Relaxed surfaces of ScMo (Pm-3m)

Miller indices refer to the conventional cell with roughly a = 3.3 Å. A slab's termination, or an adsorbate's site, needn't be the most stable one. Unless it was free, the lattice is the bulk crystal's, which may come from another functional.

A (211) slab (12 Mo and 12 Sc atoms), relaxed in PBEsol with the first 8 atoms held:
24
Lattice="4.6241 0 0 0 5.6633 0 0 0 29.5835" pbc="T T F"
Mo 0 0.944 12.789
Sc 0 3.776 12.789
Sc 2.312 1.888 14.124
Mo 2.312 4.719 14.124
Sc 0 0 15.459
Mo 0 2.832 15.459
Mo 2.312 0.944 16.794
Sc 2.312 3.776 16.794
Sc 0 5.527 7.026
Mo 0 2.415 7.86
Mo 2.312 1.393 8.698
Sc 2.312 4.101 8.657
Sc 0 0.391 10.014
Mo 0 3.081 10.12
Mo 2.312 2.195 11.177
Sc 2.312 5.114 11.56
Sc 0 2.437 18.023
Mo 0 5.356 18.407
Mo 2.312 4.47 19.463
Sc 2.312 1.497 19.569
Mo 0 0.495 20.885
Sc 0 3.45 20.927
Mo 2.312 5.137 21.724
Sc 2.312 2.024 22.557
